Relaxed structures: Pna21 MgGeN2(120) on Cmcm KCuO2(110)

1 cell of MgGeN2(120) on 2 of KCuO2(110), with [001] along [001]; the film is strained by +4.7% and −3.5% in the plane and +0.0% along its normal. The learned potential PET-MAD placed the film on the substrate, for up to three pairs of terminations. DFT then relaxed up to 6 Å on each side of the interface, with the rest of the substrate held and the rest of the film rigid, and the same atoms of each slab alone.

The interface (24 Cu, 28 Ge, 24 K, 28 Mg, 56 N and 48 O atoms), relaxed in r2SCAN+rVV10:
208
Lattice="5.4063 0 0 0 12.3629 0 0 0 56" pbc="T T F"
K 4.056 0.856 6.918
K 4.056 7.038 6.918
O 0.019 5.05 7.808
O 2.691 5.05 7.812
O 0.019 11.231 7.808
O 2.691 11.232 7.812
Cu 1.355 3.853 8.053
Cu 4.058 3.885 8.057
Cu 1.355 10.035 8.053
Cu 4.058 10.067 8.057
O 2.718 2.685 8.346
O 5.395 2.684 8.341
O 2.718 8.867 8.346
O 5.395 8.866 8.341
K 1.352 0.643 9.365
K 1.352 6.824 9.365
K 4.056 2.689 10.931
K 4.056 8.871 10.931
O 0.025 0.595 11.787
O 2.678 0.595 11.787
O 0.025 6.776 11.787
O 2.678 6.776 11.787
Cu 1.352 5.602 12.223
Cu 4.055 5.657 12.202
Cu 1.352 11.783 12.223
Cu 4.055 11.839 12.202
O 2.729 4.483 12.638
O 5.381 4.483 12.638
O 2.729 10.664 12.638
O 5.381 10.664 12.638
K 1.352 2.365 13.424
K 1.352 8.547 13.424
K 4.055 4.209 15.034
K 4.055 10.39 15.034
O 0.025 2.091 15.819
O 2.678 2.091 15.819
O 0.025 8.273 15.819
O 2.678 8.273 15.819
Cu 4.055 0.972 16.235
Cu 4.055 7.154 16.235
Cu 1.352 0.916 16.255
Cu 1.352 7.098 16.255
O 2.729 5.979 16.671
O 5.381 5.979 16.671
O 2.729 12.16 16.671
O 5.381 12.16 16.671
K 1.352 3.862 17.456
K 1.352 10.043 17.456
K 4.055 5.705 19.066
K 4.055 11.886 19.066
O 0.025 3.588 19.852
O 2.678 3.588 19.852
O 0.025 9.769 19.852
O 2.678 9.769 19.852
Cu 1.352 2.413 20.288
Cu 4.055 2.468 20.267
Cu 1.352 8.594 20.288
Cu 4.055 8.65 20.267
O 2.729 1.294 20.703
O 5.381 1.294 20.703
O 2.729 7.475 20.703
O 5.381 7.475 20.703
K 1.352 5.358 21.489
K 1.352 11.539 21.489
K 4.055 1.02 23.098
K 4.055 7.201 23.098
O 0.025 5.084 23.884
O 2.678 5.084 23.884
O 0.025 11.265 23.884
O 2.678 11.265 23.884
Cu 1.352 3.909 24.32
Cu 4.055 3.965 24.299
Cu 1.352 10.091 24.32
Cu 4.055 10.146 24.299
O 2.73 2.803 24.735
O 2.729 8.98 24.726
O 5.377 2.819 24.789
O 5.378 8.996 24.783
K 1.405 0.676 25.514
K 1.408 6.852 25.56
K 3.715 3.324 27.271
K 3.764 9.42 27.255
O 2.001 11.442 27.898
O 2.011 1.378 28.039
O 1.944 5.3 28.008
O 1.944 7.619 28.052
Cu 0.653 0.208 28.529
Cu 3.309 0.202 28.497
Cu 0.626 6.455 28.695
Cu 3.198 6.457 28.682
O 4.67 11.359 28.948
O 4.657 1.412 28.986
K 1.079 3.325 29.181
O 4.588 5.207 29.222
O 4.638 7.688 29.25
K 1.125 9.565 29.261
Mg 4.298 1.771 30.986
N 2.432 7.98 31.015
Mg 4.306 11.132 30.993
N 2.468 4.768 31.146
Ge 4.271 4.915 31.1
Ge 4.197 7.923 31.126
N 2.276 11.242 31.098
N 2.263 1.851 31.258
N 5.18 3.477 31.816
N 4.954 6.419 31.885
Ge 1.66 0.3 32.015
Ge 1.686 3.376 32.047
Mg 1.631 6.425 31.969
N 4.962 9.401 31.975
Mg 1.686 9.548 32.044
N 5.161 0.298 32.144
N 2.463 0.17 33.733
Ge 4.342 0.166 33.81
Mg 4.364 3.28 33.815
N 2.21 3.42 33.835
Ge 4.371 9.44 33.803
Mg 4.354 6.395 33.883
N 2.493 9.33 33.929
N 2.226 6.395 34.012
N 4.949 10.978 34.651
Mg 1.648 1.709 34.814
Ge 1.64 4.853 34.847
Ge 1.66 7.946 34.832
N 5.178 8.069 34.769
Mg 1.669 10.995 34.818
N 4.928 1.59 34.874
N 5.155 4.838 34.978
N 2.459 4.712 36.509
N 2.233 7.978 36.612
N 2.458 1.498 36.703
Ge 4.349 1.609 36.654
Ge 4.35 4.705 36.653
Mg 4.369 7.838 36.689
Mg 4.369 10.935 36.679
N 2.23 10.945 36.821
N 4.932 3.155 37.494
N 5.162 0.241 37.61
Mg 1.667 3.167 37.636
Mg 1.665 6.264 37.626
Ge 1.647 0.129 37.659
N 4.934 6.123 37.701
Ge 1.647 9.394 37.662
N 5.162 9.39 37.806
N 2.459 9.255 39.334
N 2.233 0.159 39.438
Mg 4.369 0.018 39.514
Mg 4.369 3.115 39.504
N 2.458 6.042 39.529
Ge 4.349 6.153 39.48
Ge 4.35 9.249 39.479
N 2.23 3.126 39.646
N 4.932 7.698 40.32
N 5.162 4.784 40.436
Ge 1.647 1.575 40.487
Ge 1.647 4.673 40.484
Mg 1.667 7.711 40.461
N 4.934 10.666 40.526
Mg 1.665 10.807 40.451
N 5.162 1.57 40.632
N 2.459 1.436 42.159
Ge 4.35 1.429 42.304
Mg 4.369 4.562 42.339
N 2.233 4.703 42.263
Mg 4.369 7.659 42.33
Ge 4.349 10.696 42.305
N 2.458 10.585 42.354
N 2.23 7.67 42.471
N 4.932 12.242 43.145
Mg 1.665 2.988 43.277
Ge 1.647 6.119 43.312
Ge 1.647 9.216 43.309
N 5.162 9.328 43.261
Mg 1.667 12.254 43.287
N 4.934 2.847 43.351
N 5.162 6.114 43.457
N 2.458 5.999 44.988
Ge 4.365 2.879 45.137
Ge 4.35 5.988 45.132
N 2.24 9.261 45.081
N 2.473 2.779 45.175
Mg 4.363 9.139 45.163
Mg 4.384 12.204 45.173
N 2.247 12.219 45.291
Mg 1.647 4.434 46.011
N 4.916 4.439 45.985
Mg 1.638 7.583 46.043
Ge 1.644 1.393 46.086
N 5.177 1.518 46.091
Ge 1.631 10.676 46.132
N 4.906 7.415 46.164
N 5.178 10.652 46.245
N 2.47 10.581 47.815
N 2.255 1.488 47.901
Ge 4.366 7.525 47.968
Ge 4.397 10.617 48.002
Mg 4.346 1.292 48.14
N 2.25 4.428 48.128
Mg 4.312 4.402 48.075
N 2.45 7.398 48.069
Ge 1.355 2.89 48.608
Ge 1.472 5.985 48.562
N 5.156 6.088 48.818
N 4.933 9.019 48.756
Mg 1.54 9.081 48.805
Mg 1.525 12.147 48.783
N 4.973 11.981 48.976
N 5.129 2.901 49.087

The strained slab of Pna21 MgGeN2(120) alone (28 Ge, 28 Mg and 56 N atoms), relaxed in r2SCAN+rVV10:
112
Lattice="5.4063 0 0 0 12.3629 0 0 0 32" pbc="T T F"
N 2.428 7.963 6.89
N 2.283 11.242 7.004
N 2.24 1.838 7.229
Mg 4.247 1.772 7.171
N 2.446 4.777 7.17
Mg 4.241 11.073 7.179
Ge 4.175 4.87 7.403
Ge 4.066 7.967 7.361
N 4.956 6.425 7.85
Mg 1.649 9.569 7.836
N 5.151 3.455 7.914
Mg 1.613 6.463 7.902
Ge 1.696 0.239 7.974
Ge 1.661 3.333 8.008
N 4.963 9.375 8.082
N 5.17 0.275 8.162
N 2.462 0.203 9.741
Ge 4.325 0.178 9.843
N 2.194 3.435 9.818
Mg 4.331 3.273 9.929
N 2.463 9.341 9.889
Ge 4.338 9.461 9.891
N 2.206 6.415 9.993
Mg 4.339 6.417 9.96
N 4.941 10.999 10.69
Mg 1.647 1.714 10.82
Ge 1.638 4.865 10.847
Ge 1.654 7.977 10.838
N 5.165 8.074 10.804
Mg 1.671 11.013 10.805
N 4.936 1.595 10.899
N 5.15 4.855 10.991
N 2.452 4.736 12.526
N 2.226 8.003 12.63
N 2.451 1.523 12.721
Ge 4.342 1.634 12.672
Ge 4.343 4.73 12.67
Mg 4.362 7.862 12.706
Mg 4.362 10.959 12.696
N 2.223 10.97 12.838
N 4.925 3.179 13.511
N 5.155 0.265 13.627
Mg 1.658 6.288 13.643
Ge 1.64 0.154 13.676
Mg 1.66 3.192 13.653
N 4.927 6.147 13.718
Ge 1.64 9.419 13.679
N 5.155 9.414 13.823
N 2.452 9.28 15.351
Mg 4.362 0.043 15.531
N 2.226 0.184 15.455
Mg 4.362 3.14 15.522
N 2.451 6.066 15.546
Ge 4.342 6.177 15.497
Ge 4.343 9.273 15.496
N 2.223 3.151 15.663
N 4.925 7.723 16.337
Ge 1.64 1.6 16.504
Ge 1.64 4.697 16.501
N 5.155 4.809 16.453
Mg 1.66 7.735 16.478
N 4.927 10.691 16.543
Mg 1.658 10.832 16.469
N 5.155 1.595 16.649
N 2.452 1.461 18.176
Ge 4.343 1.454 18.321
N 2.226 4.727 18.28
Mg 4.362 7.683 18.347
Ge 4.342 10.721 18.322
Mg 4.362 4.587 18.357
N 2.451 10.61 18.371
N 2.223 7.694 18.489
N 4.925 12.267 19.162
Mg 1.658 3.012 19.294
Ge 1.64 6.143 19.33
Ge 1.64 9.241 19.326
N 5.155 9.352 19.278
Mg 1.66 12.279 19.304
N 4.927 2.872 19.368
N 5.155 6.139 19.474
N 2.451 6.023 21.006
Ge 4.343 6.012 21.149
N 2.233 9.286 21.098
N 2.466 2.803 21.192
Ge 4.358 2.903 21.154
Mg 4.356 9.163 21.18
Mg 4.377 12.229 21.191
N 2.24 12.243 21.308
Mg 1.64 4.458 22.028
N 4.909 4.463 22.002
Ge 1.637 1.418 22.103
N 5.17 1.543 22.108
Mg 1.631 7.608 22.06
Ge 1.624 10.701 22.149
N 4.899 7.44 22.181
N 5.17 10.677 22.262
N 2.462 10.605 23.832
N 2.248 1.513 23.919
Ge 4.359 7.55 23.985
Ge 4.39 10.642 24.02
Mg 4.305 4.426 24.092
N 2.243 4.452 24.145
N 2.443 7.422 24.086
Mg 4.339 1.317 24.157
Ge 1.348 2.915 24.625
Ge 1.465 6.009 24.579
N 5.149 6.113 24.835
N 4.926 9.043 24.773
Mg 1.533 9.105 24.822
Mg 1.518 12.171 24.8
N 4.965 12.006 24.993
N 5.122 2.925 25.104
